Relaxed structures from a DFT study of an N vacancy near the interface of SiO2 on the polar faces of GaN

They can include metastable forms and reference structures, such as a clean host or a free molecule. Learned potentials proposed many of the starting structures, and made any amorphous part.

A periodic cell (Ga79H6N74O73Si33, charge +1), relaxed in r2SCAN:
265
Lattice="11.4786 0 0 -0.4415 11.4701 0 0.483 -0.349 25.1699" pbc="T T T"
N 2.306 8.885 0.435
N 8.465 7.24 0.516
N 4.603 11.152 0.595
N 9.387 4.22 0.704
N 6.256 4.922 0.746
N 3.231 5.774 0.719
N 0.122 6.516 0.719
N 5.419 8.053 0.684
N 1.02 3.51 0.848
N 10.717 9.602 0.826
N 7.729 10.391 0.839
N 1.896 0.5 0.852
N 10.322 1.226 0.905
N 7.204 1.965 0.894
N 4.122 2.766 0.967
Ga 10.26 7.774 1.246
Ga 4.081 9.388 1.205
Ga 3.731 0.924 1.333
Ga 8.021 5.47 1.264
Ga 1.887 7.1 1.254
Ga 7.205 8.587 1.319
Ga 1.037 10.128 1.312
Ga 6.766 0.152 1.371
Ga 8.984 2.469 1.429
Ga 2.772 4.038 1.433
Ga 11.129 4.776 1.356
Ga 5.007 6.244 1.366
Ga 0.572 1.746 1.491
Ga 5.892 3.229 1.522
Ga 9.461 10.928 1.486
N 1.912 7.089 3.243
N 10.263 7.819 3.244
N 4.106 9.359 3.216
N 6.765 0.165 3.341
N 3.696 0.935 3.324
N 11.157 4.764 3.321
N 8.072 5.538 3.263
N 5.002 6.3 3.315
N 7.202 8.578 3.279
N 1.036 10.113 3.28
N 0.595 1.724 3.416
N 8.963 2.481 3.388
N 5.887 3.237 3.441
N 2.781 4.024 3.372
N 9.427 10.89 3.415
Ga 1.928 0.425 3.942
Ga 3.231 5.82 3.939
Ga 0.136 6.565 3.884
Ga 8.52 7.304 3.928
Ga 5.428 8.094 3.916
Ga 2.365 8.855 3.916
Ga 10.754 9.586 3.93
Ga 4.558 11.121 3.946
Ga 10.301 1.216 4.009
Ga 7.205 1.942 4.004
Ga 4.102 2.724 3.986
Ga 1.013 3.519 3.99
Ga 9.386 4.282 3.957
Ga 6.33 5.043 3.979
Ga 7.646 10.357 3.959
N 1.918 0.434 5.902
N 4.108 2.742 5.944
N 1.019 3.511 5.931
N 9.387 4.286 5.922
N 6.327 5.051 5.941
N 3.254 5.818 5.895
N 0.151 6.565 5.863
N 8.527 7.32 5.906
N 5.45 8.094 5.903
N 2.374 8.864 5.888
N 10.764 9.609 5.891
N 7.649 10.362 5.925
N 4.565 11.13 5.921
N 10.304 1.213 5.963
N 7.197 1.958 5.951
Ga 3.676 0.943 6.528
Ga 0.612 1.715 6.544
Ga 8.961 2.492 6.538
Ga 5.884 3.261 6.55
Ga 2.784 4.045 6.527
Ga 11.165 4.785 6.513
Ga 1.921 7.079 6.503
Ga 10.303 7.834 6.501
Ga 1.045 10.128 6.528
Ga 9.424 10.873 6.52
Ga 6.774 0.17 6.559
Ga 8.079 5.554 6.587
Ga 5.006 6.321 6.575
Ga 7.211 8.588 6.564
Ga 4.133 9.352 6.564
N 1.939 7.08 8.447
N 6.787 0.177 8.526
N 3.677 0.96 8.486
N 0.629 1.712 8.519
N 8.948 2.489 8.483
N 5.884 3.279 8.514
N 2.772 4.071 8.467
N 11.158 4.772 8.466
N 10.322 7.856 8.461
N 1.06 10.145 8.501
N 9.432 10.875 8.477
N 8.073 5.553 8.586
N 5.023 6.327 8.561
N 7.232 8.587 8.561
N 4.152 9.353 8.555
Ga 10.292 1.212 9.025
Ga 4.082 2.781 9.048
Ga 0.184 6.553 9.036
Ga 7.188 1.982 9.131
Ga 1.027 3.534 9.101
Ga 9.411 4.248 9.134
Ga 2.347 8.837 9.124
Ga 10.782 9.646 9.116
Ga 4.564 11.178 9.103
Ga 1.952 0.431 9.169
Ga 6.297 5.036 9.236
Ga 3.242 5.826 9.181
Ga 8.572 7.332 9.173
Ga 5.488 8.082 9.226
Ga 7.688 10.377 9.172
N 10.308 1.205 10.941
N 4.012 2.816 10.938
N 0.132 6.584 10.946
N 7.149 2.004 11.103
N 0.979 3.526 11.081
N 9.408 4.178 11.084
N 3.224 5.845 11.106
N 2.338 8.846 11.07
N 10.785 9.578 11.105
N 7.728 10.436 11.119
N 4.528 11.214 11.078
Ga 10.122 7.756 11.224
N 1.953 0.438 11.269
N 6.24 5.016 11.295
N 5.465 8.127 11.286
Ga 0.563 1.716 11.45
Ga 4.062 9.423 11.481
Ga 6.762 0.241 11.726
Ga 3.749 1.099 11.723
Ga 8.974 2.376 11.704
Ga 5.72 3.147 11.731
Ga 11.161 4.845 11.666
Ga 9.529 10.911 11.706
Ga 2.746 4.072 11.774
Ga 8.033 5.23 11.848
Ga 1.842 7.065 11.822
Ga 1.042 10.06 11.903
Ga 4.891 6.331 12.006
Ga 6.931 9.019 12.164
O 4.936 1.993 13.184
O 10.651 -0.072 13.341
H 2.746 3.942 13.29
H 1.737 6.988 13.329
O 6.085 10.728 13.261
O 8.829 1.856 13.431
O 11.177 5.363 13.391
O 8.517 5.654 13.473
O 1.416 9.71 13.628
O 4.789 6.366 13.82
O 7.541 8.803 13.859
Si 9.674 0.786 14.323
Si 9.89 5.437 14.332
Si 6.981 10.186 14.555
Si 4.955 2.397 14.801
O 6.11 3.565 14.854
O 3.143 8.066 14.942
Si 2.306 9.457 14.935
O 3.42 10.654 14.95
O 8.163 11.205 14.964
O 9.856 4.06 15.171
Si 3.898 6.646 15.152
O 3.488 2.895 15.269
O 2.782 5.452 15.328
O 10.557 1.55 15.443
O 9.875 6.686 15.377
O 5.414 1.126 15.682
O 0.897 3.465 15.685
O 5.9 10.094 15.748
Si 2.432 3.974 15.908
Si 10.824 3.059 15.993
O 7.5 5.705 15.985
Si 4.597 11.041 15.997
Si 6.829 4.217 16.179
O 1.447 9.524 16.283
Si 8.652 6.805 16.432
O 4.786 6.741 16.542
O 8.244 8.381 16.619
O 7.845 3.126 16.79
O 10.443 9.868 16.894
O 5.622 4.392 17.247
O 2.619 4.012 17.49
Si 8.977 9.541 17.51
Si 0.445 9.582 17.522
O 4.08 10.823 17.5
O 10.331 3.127 17.553
O 7.996 10.814 17.716
Si 5.272 5.864 17.846
O 9.154 6.354 17.901
Si 8.789 3.05 18.118
O 0.49 8.169 18.333
O 0.892 10.796 18.519
O 6.617 6.332 18.671
O 8.524 1.674 18.903
Si 2.714 4.801 18.884
O 4.057 5.719 18.896
Si 4.78 -0.199 19.04
Si 7.928 0.181 19.029
O 9.327 9.073 19.024
O 6.337 0.189 19.146
O 8.35 4.254 19.125
O 1.436 5.769 19.098
Si 8.145 5.867 19.078
O 3.937 1.158 19.306
Si 0.973 7.243 19.577
O 2.794 3.619 19.961
O 3.925 10.026 20.008
Si 1.127 -0.191 20.064
Si 3.062 2.076 20.324
O 2.264 7.946 20.253
O 1.607 1.328 20.359
Si 9.385 10.012 20.357
O 8.052 10.919 20.368
O 10.605 11.069 20.417
O 8.596 6.534 20.475
O 11.232 7.033 20.646
Si 2.797 9.312 20.938
O 1.548 10.334 21.047
Si 9.776 7.287 21.296
O 9.512 8.877 21.483
O 3.926 2.213 21.683
O 5.346 0.066 22.316
O 3.225 8.923 22.462
Si 4.831 1.503 22.8
O 9.671 6.726 22.84
O 5.738 8.985 23.396
O 4.924 4.488 23.51
O 11.085 4.588 23.547
O 1.098 7.68 23.527
O 9.774 2.243 23.628
O 6.053 2.26 23.563
O 8.372 4.432 23.638
O 2.333 5.077 23.563
O 1.132 1.221 23.734
O 6.983 6.584 23.656
O 7.799 -0.225 23.797
O 4.289 6.934 23.801
Si 2.279 8.723 23.781
O 8.338 8.654 23.826
Ga 5.612 10.728 23.754
O 9.926 10.673 23.82
Ga 0.761 5.921 23.92
Si 8.539 7.067 23.941
O 1.652 10.23 23.875
O 3.716 1.055 23.963
Si 9.799 3.785 24.046
Ga 6.611 4.027 23.957
Ga 10.867 0.916 24.094
Si 3.785 5.41 24.087
Si 5.746 7.586 24.079
Si 8.458 10.191 24.233
Si 2.322 0.308 24.26
H 7.659 1.587 25.037
H 1.513 3.112 24.994
H 11.145 9.373 24.979
H 4.687 2.446 25.121

A periodic cell (Ga79H6N74O73Si33, charge +1), relaxed in r2SCAN:
265
Lattice="11.4786 0 0 -0.4415 11.4701 0 0.483 -0.349 25.1699" pbc="T T T"
N 2.313 8.868 0.437
N 8.467 7.221 0.517
N 4.606 11.137 0.602
N 9.392 4.201 0.705
N 6.261 4.903 0.748
N 3.237 5.755 0.719
N 0.128 6.498 0.721
N 5.422 8.036 0.687
N 1.024 3.488 0.85
N 10.72 9.583 0.829
N 7.732 10.378 0.848
N 1.899 0.48 0.853
N 10.326 1.206 0.908
N 7.209 1.946 0.901
N 4.126 2.744 0.971
Ga 10.264 7.754 1.249
Ga 4.085 9.371 1.211
Ga 3.731 0.904 1.343
Ga 8.026 5.451 1.267
Ga 1.893 7.083 1.258
Ga 7.209 8.571 1.323
Ga 1.04 10.108 1.315
Ga 6.768 0.134 1.384
Ga 8.99 2.449 1.435
Ga 2.777 4.017 1.432
Ga 11.134 4.757 1.359
Ga 5.013 6.227 1.368
Ga 0.575 1.723 1.497
Ga 5.896 3.209 1.526
Ga 9.465 10.909 1.494
N 1.918 7.067 3.246
N 10.267 7.795 3.245
N 4.112 9.337 3.221
N 3.697 0.91 3.332
N 11.163 4.74 3.323
N 8.077 5.513 3.262
N 5.009 6.279 3.316
N 7.208 8.556 3.282
N 1.039 10.09 3.282
N 6.771 0.139 3.352
N 0.599 1.697 3.422
N 8.969 2.454 3.393
N 5.89 3.212 3.445
N 2.785 3.998 3.37
N 9.432 10.865 3.422
Ga 3.238 5.793 3.936
Ga 0.14 6.542 3.887
Ga 8.523 7.279 3.929
Ga 5.435 8.072 3.921
Ga 2.369 8.836 3.919
Ga 10.759 9.561 3.938
Ga 1.93 0.398 3.955
Ga 10.306 1.188 4.022
Ga 7.211 1.917 4.01
Ga 4.104 2.699 3.991
Ga 1.019 3.493 3.991
Ga 9.391 4.256 3.959
Ga 6.335 5.018 3.98
Ga 7.653 10.331 3.972
Ga 4.562 11.098 3.955
N 1.918 0.402 5.918
N 4.107 2.712 5.947
N 1.025 3.478 5.931
N 9.391 4.254 5.921
N 6.332 5.021 5.939
N 3.262 5.785 5.888
N 0.156 6.537 5.866
N 8.53 7.289 5.903
N 5.46 8.071 5.908
N 2.381 8.847 5.888
N 10.769 9.578 5.898
N 7.66 10.33 5.941
N 4.571 11.105 5.929
N 10.31 1.178 5.978
N 7.202 1.928 5.956
Ga 3.678 0.913 6.537
Ga 8.967 2.461 6.543
Ga 5.886 3.231 6.547
Ga 2.786 4.017 6.532
Ga 11.17 4.75 6.507
Ga 1.936 7.056 6.485
Ga 10.3 7.805 6.508
Ga 9.436 10.837 6.547
Ga 6.782 0.139 6.567
Ga 0.617 1.688 6.559
Ga 8.084 5.525 6.588
Ga 5.012 6.296 6.569
Ga 7.224 8.553 6.584
Ga 4.14 9.326 6.57
Ga 1.042 10.096 6.551
N 1.969 7.06 8.417
N 6.797 0.141 8.534
N 3.675 0.925 8.496
N 0.633 1.688 8.54
N 8.954 2.45 8.488
N 5.88 3.243 8.507
N 2.767 4.041 8.477
N 11.162 4.732 8.456
N 5.03 6.304 8.547
N 10.313 7.812 8.461
N 1.046 10.105 8.532
N 9.452 10.828 8.508
N 8.076 5.514 8.579
N 7.259 8.542 8.587
N 4.164 9.327 8.561
Ga 10.297 1.173 9.041
Ga 4.081 2.749 9.05
Ga 0.205 6.532 8.97
Ga 7.188 1.952 9.127
Ga 1.024 3.509 9.123
Ga 9.413 4.215 9.123
Ga 2.358 8.808 9.126
Ga 4.572 11.152 9.11
Ga 1.947 0.397 9.185
Ga 6.292 5.004 9.22
Ga 3.253 5.802 9.169
Ga 8.602 7.274 9.227
Ga 5.503 8.052 9.227
Ga 10.774 9.563 9.182
Ga 7.7 10.34 9.188
N 0.242 6.538 10.836
N 4.008 2.79 10.941
N 10.299 1.176 10.957
N 7.143 1.983 11.093
N 0.961 3.512 11.146
N 9.402 4.175 11.084
N 3.259 5.815 11.095
N 2.357 8.822 11.08
N 7.739 10.409 11.136
N 4.537 11.194 11.087
N 6.231 4.995 11.248
N 10.776 9.478 11.186
N 1.948 0.412 11.281
N 5.479 8.107 11.286
Ga 0.548 1.683 11.488
Ga 10.242 7.574 11.489
Ga 4.08 9.402 11.483
Ga 11.142 4.88 11.598
Ga 6.776 0.224 11.732
Ga 3.753 1.074 11.728
Ga 8.959 2.377 11.697
Ga 5.729 3.14 11.719
Ga 9.541 10.869 11.732
Ga 2.763 4.055 11.777
Ga 8.034 5.336 11.762
Ga 1.888 7.027 11.784
Ga 1.049 10.026 11.912
Ga 4.92 6.306 11.993
Ga 6.94 8.993 12.172
O 10.622 6.068 13.021
O 4.932 1.986 13.188
H 2.775 3.956 13.299
H 1.697 6.907 13.29
O 6.096 10.714 13.27
O 10.665 -0.029 13.35
O 8.763 1.833 13.414
O 8.161 5.465 13.528
O 1.421 9.718 13.643
O 4.793 6.408 13.809
O 7.553 8.79 13.872
Si 9.614 5.615 14.224
Si 9.652 0.812 14.31
Si 6.995 10.179 14.562
Si 4.95 2.395 14.798
O 6.044 3.614 14.849
O 10.084 4.206 14.848
O 3.119 8.071 14.945
Si 2.306 9.474 14.951
O 3.429 10.663 14.974
O 8.182 11.199 14.967
Si 3.903 6.667 15.142
O 3.491 2.873 15.306
O 2.814 5.45 15.312
O 9.658 6.794 15.321
O 10.506 1.655 15.398
O 0.94 3.479 15.608
O 5.444 1.136 15.678
O 5.911 10.098 15.753
Si 10.843 3.178 15.856
Si 2.457 3.984 15.908
O 7.378 5.799 16.017
Si 4.618 11.054 16.005
Si 6.756 4.285 16.157
O 1.441 9.554 16.295
Si 8.511 6.914 16.448
O 4.769 6.77 16.546
O 8.146 8.492 16.648
O 7.862 3.241 16.685
O 10.424 9.887 16.879
O 5.587 4.414 17.273
O 10.313 3.342 17.396
O 2.562 4.056 17.497
Si 0.424 9.602 17.523
Si 8.954 9.623 17.514
O 4.123 10.85 17.516
O 8 10.913 17.703
Si 5.238 5.898 17.857
O 9.091 6.461 17.884
Si 8.8 3.165 18.018
O 0.464 8.179 18.314
O 0.858 10.808 18.533
O 6.573 6.378 18.689
O 8.573 1.778 18.799
Si 2.683 4.834 18.897
O 4.017 5.765 18.897
Si 7.952 0.299 19.005
O 9.309 9.162 19.028
Si 4.815 -0.156 19.052
O 6.36 0.302 19.149
O 8.341 4.325 19.062
O 1.408 5.797 19.147
Si 8.113 5.934 19.07
O 3.929 1.175 19.311
Si 0.956 7.29 19.582
O 2.81 3.648 19.966
O 3.983 10.052 20.014
Si 1.14 -0.157 20.077
O 2.251 8.016 20.223
O 1.592 1.376 20.338
Si 3.06 2.1 20.327
Si 9.372 10.082 20.373
O 8.087 11.058 20.351
O 8.579 6.575 20.469
O 10.636 11.08 20.483
O 11.209 7.12 20.65
Si 2.832 9.352 20.932
O 1.619 10.416 21.051
Si 9.746 7.341 21.298
O 9.433 8.924 21.483
O 3.919 2.213 21.691
O 5.348 0.061 22.319
O 3.235 8.92 22.452
Si 4.827 1.496 22.803
O 9.66 6.746 22.828
O 5.731 8.976 23.401
O 4.934 4.488 23.502
O 11.077 4.592 23.543
O 1.119 7.659 23.518
O 9.784 2.233 23.624
O 6.05 2.252 23.567
O 8.376 4.424 23.639
O 2.338 5.053 23.565
O 1.133 1.199 23.733
O 6.978 6.571 23.656
O 7.799 -0.237 23.801
O 4.283 6.927 23.804
O 8.323 8.642 23.845
Si 2.295 8.707 23.775
Ga 5.61 10.72 23.761
O 9.924 10.657 23.824
Ga 0.77 5.906 23.924
Si 8.534 7.055 23.946
O 1.659 10.21 23.874
O 3.715 1.04 23.964
Si 9.803 3.774 24.046
Ga 6.615 4.016 23.962
Ga 10.868 0.899 24.098
Si 3.789 5.396 24.088
Si 5.744 7.575 24.083
Si 8.456 10.179 24.244
Si 2.324 0.288 24.261
H 7.664 1.565 25.044
H 1.516 3.086 24.995
H 11.147 9.355 24.982
H 4.696 2.419 25.125

A periodic cell (Ga79H6N74O73Si33, charge +2, net moment 1 μB), relaxed in r2SCAN:
265
Lattice="11.4786 0 0 -0.4415 11.4701 0 0.483 -0.349 25.1699" pbc="T T T"
N 2.307 8.88 0.434
N 8.464 7.232 0.519
N 4.602 11.148 0.59
N 9.387 4.214 0.708
N 6.256 4.918 0.748
N 3.231 5.77 0.716
N 0.123 6.512 0.719
N 5.419 8.049 0.682
N 1.021 3.504 0.847
N 10.717 9.594 0.829
N 7.73 10.386 0.844
N 1.895 0.494 0.852
N 10.324 1.221 0.904
N 7.205 1.961 0.892
N 4.121 2.762 0.965
Ga 1.888 7.096 1.246
Ga 10.26 7.766 1.239
Ga 4.08 9.385 1.193
Ga 3.731 0.919 1.321
Ga 11.131 4.77 1.347
Ga 8.021 5.463 1.258
Ga 7.206 8.582 1.311
Ga 1.038 10.123 1.304
Ga 6.764 0.148 1.359
Ga 8.985 2.461 1.421
Ga 2.773 4.034 1.427
Ga 5.006 6.24 1.356
Ga 0.572 1.74 1.485
Ga 5.891 3.222 1.515
Ga 9.463 10.924 1.478
N 1.914 7.083 3.243
N 4.106 9.356 3.212
N 6.765 0.161 3.337
N 3.696 0.93 3.321
N 11.16 4.758 3.32
N 8.073 5.532 3.268
N 5.001 6.295 3.311
N 10.264 7.813 3.25
N 7.203 8.572 3.283
N 1.038 10.107 3.279
N 0.597 1.719 3.416
N 8.964 2.473 3.387
N 5.886 3.23 3.438
N 2.782 4.018 3.371
N 9.431 10.885 3.414
Ga 1.93 0.42 3.933
Ga 9.391 4.271 3.943
Ga 3.232 5.813 3.931
Ga 0.141 6.557 3.871
Ga 8.52 7.298 3.917
Ga 5.423 8.088 3.898
Ga 2.366 8.85 3.907
Ga 10.758 9.584 3.918
Ga 7.647 10.358 3.94
Ga 4.558 11.117 3.935
Ga 10.303 1.211 4.002
Ga 7.206 1.936 3.996
Ga 4.101 2.717 3.977
Ga 1.016 3.512 3.983
Ga 6.325 5.035 3.963
N 1.92 0.428 5.902
N 4.107 2.735 5.942
N 1.021 3.504 5.932
N 9.394 4.272 5.917
N 6.321 5.041 5.935
N 3.257 5.811 5.894
N 0.157 6.554 5.866
N 8.529 7.313 5.928
N 5.441 8.086 5.895
N 2.375 8.858 5.888
N 10.768 9.607 5.892
N 7.651 10.365 5.916
N 4.567 11.124 5.919
N 10.307 1.205 5.965
N 7.198 1.954 5.951
Ga 3.678 0.936 6.519
Ga 0.616 1.708 6.537
Ga 8.963 2.48 6.534
Ga 5.881 3.25 6.542
Ga 2.786 4.038 6.521
Ga 11.169 4.773 6.507
Ga 8.074 5.52 6.544
Ga 1.929 7.073 6.495
Ga 10.324 7.833 6.465
Ga 7.191 8.601 6.516
Ga 1.051 10.125 6.522
Ga 9.426 10.869 6.512
Ga 6.772 0.168 6.551
Ga 5.006 6.314 6.566
Ga 4.131 9.349 6.557
N 1.943 7.076 8.446
N 6.791 0.169 8.525
N 3.681 0.951 8.483
N 0.633 1.707 8.521
N 8.951 2.482 8.487
N 5.885 3.272 8.513
N 2.772 4.065 8.468
N 11.156 4.763 8.469
N 10.333 7.853 8.475
N 7.218 8.599 8.544
N 1.061 10.138 8.505
N 9.434 10.866 8.478
N 8.072 5.528 8.587
N 5.03 6.321 8.561
N 4.156 9.346 8.556
Ga 8.564 7.325 8.885
Ga 10.299 1.205 9.019
Ga 4.081 2.771 9.042
Ga 0.194 6.538 9.019
Ga 7.187 1.974 9.125
Ga 1.031 3.526 9.103
Ga 9.419 4.232 9.143
Ga 2.353 8.833 9.123
Ga 10.785 9.651 9.115
Ga 4.568 11.173 9.101
Ga 1.958 0.428 9.162
Ga 6.287 5.022 9.24
Ga 3.247 5.818 9.174
Ga 5.483 8.073 9.229
Ga 7.692 10.382 9.177
N 10.318 1.191 10.938
N 4.007 2.804 10.933
N 0.178 6.551 10.929
N 7.15 1.994 11.099
N 0.979 3.521 11.092
N 9.41 4.166 11.103
N 3.244 5.835 11.101
N 2.349 8.843 11.075
N 10.818 9.607 11.116
N 7.739 10.415 11.125
N 4.536 11.208 11.08
N 1.965 0.442 11.27
N 6.232 4.991 11.302
N 5.48 8.118 11.288
Ga 10.347 7.798 11.399
Ga 0.568 1.709 11.455
Ga 4.077 9.417 11.479
Ga 6.769 0.234 11.73
Ga 3.759 1.092 11.733
Ga 8.979 2.346 11.696
Ga 5.708 3.122 11.734
Ga 11.166 4.827 11.687
Ga 9.524 10.914 11.724
Ga 2.755 4.064 11.775
Ga 1.903 7.057 11.833
Ga 7.997 5.112 11.915
Ga 1.091 10.089 11.921
Ga 4.905 6.324 12.018
Ga 6.907 9.037 12.209
O 4.932 1.988 13.186
H 2.756 3.957 13.292
H 1.74 6.99 13.333
O 6.095 10.7 13.259
O 10.649 -0.068 13.351
O 8.806 1.836 13.421
O 11.153 5.492 13.364
O 8.514 5.756 13.448
O 1.402 9.705 13.641
O 4.798 6.376 13.824
O 7.546 8.797 13.888
Si 9.666 0.79 14.331
Si 9.879 5.498 14.33
Si 6.983 10.18 14.585
Si 4.948 2.41 14.805
O 6.104 3.58 14.838
O 3.149 8.079 14.926
Si 2.306 9.466 14.949
O 3.414 10.669 14.95
O 8.159 11.21 14.973
O 9.857 4.079 15.093
Si 3.902 6.66 15.157
O 3.481 2.911 15.263
O 2.785 5.467 15.321
O 10.547 1.579 15.429
O 9.865 6.717 15.394
O 0.887 3.498 15.647
O 5.411 1.14 15.681
O 5.887 10.106 15.757
Si 2.424 3.992 15.904
Si 10.814 3.095 15.962
O 7.496 5.721 15.968
Si 4.585 11.058 16.007
Si 6.819 4.236 16.169
O 1.449 9.525 16.293
Si 8.632 6.828 16.445
O 4.786 6.763 16.543
O 8.226 8.402 16.626
O 7.841 3.147 16.769
O 10.44 9.869 16.888
O 5.609 4.409 17.23
O 10.318 3.184 17.516
O 2.588 4.024 17.486
Si 0.439 9.585 17.53
Si 8.976 9.556 17.517
O 4.068 10.841 17.505
O 7.998 10.83 17.712
Si 5.26 5.876 17.847
O 9.137 6.37 17.907
Si 8.783 3.073 18.101
O 0.482 8.168 18.33
O 0.878 10.799 18.527
O 6.605 6.34 18.67
O 8.537 1.691 18.877
Si 2.699 4.808 18.885
O 4.041 5.728 18.886
Si 4.783 -0.189 19.048
Si 7.931 0.201 19.023
O 9.329 9.091 19.029
O 6.339 0.209 19.134
O 8.336 4.264 19.116
O 1.423 5.774 19.112
Si 8.131 5.877 19.084
O 3.935 1.161 19.323
Si 0.965 7.252 19.581
O 2.799 3.626 19.959
O 3.939 10.026 20.007
Si 1.126 -0.181 20.072
Si 3.054 2.083 20.332
O 2.255 7.961 20.251
O 1.595 1.343 20.356
Si 9.379 10.025 20.366
O 8.054 10.945 20.364
O 10.609 11.069 20.443
O 8.584 6.539 20.48
O 11.221 7.052 20.648
Si 2.803 9.321 20.936
O 1.568 10.359 21.051
Si 9.765 7.297 21.298
O 9.484 8.884 21.489
O 3.908 2.219 21.698
O 5.351 0.073 22.303
O 3.227 8.927 22.462
Si 4.827 1.503 22.799
O 9.671 6.727 22.841
O 5.738 8.982 23.391
O 4.926 4.49 23.506
O 1.099 7.673 23.525
O 9.768 2.236 23.635
O 6.048 2.258 23.569
O 8.373 4.434 23.645
O 11.085 4.581 23.551
O 2.332 5.069 23.564
O 1.133 1.219 23.736
O 6.98 6.577 23.656
Ga 5.612 10.726 23.737
O 7.8 -0.229 23.802
O 4.285 6.934 23.801
O 8.332 8.645 23.839
Si 2.279 8.719 23.775
O 9.927 10.665 23.826
Ga 0.76 5.917 23.912
Si 8.536 7.058 23.941
O 1.641 10.221 23.881
O 3.721 1.035 23.966
Si 9.799 3.78 24.046
Ga 6.612 4.024 23.95
Ga 10.867 0.909 24.087
Si 3.784 5.407 24.082
Si 5.745 7.583 24.073
Si 8.457 10.184 24.235
Si 2.321 0.3 24.257
H 7.66 1.585 25.034
H 1.514 3.105 24.992
H 11.145 9.364 24.98
H 4.69 2.444 25.119
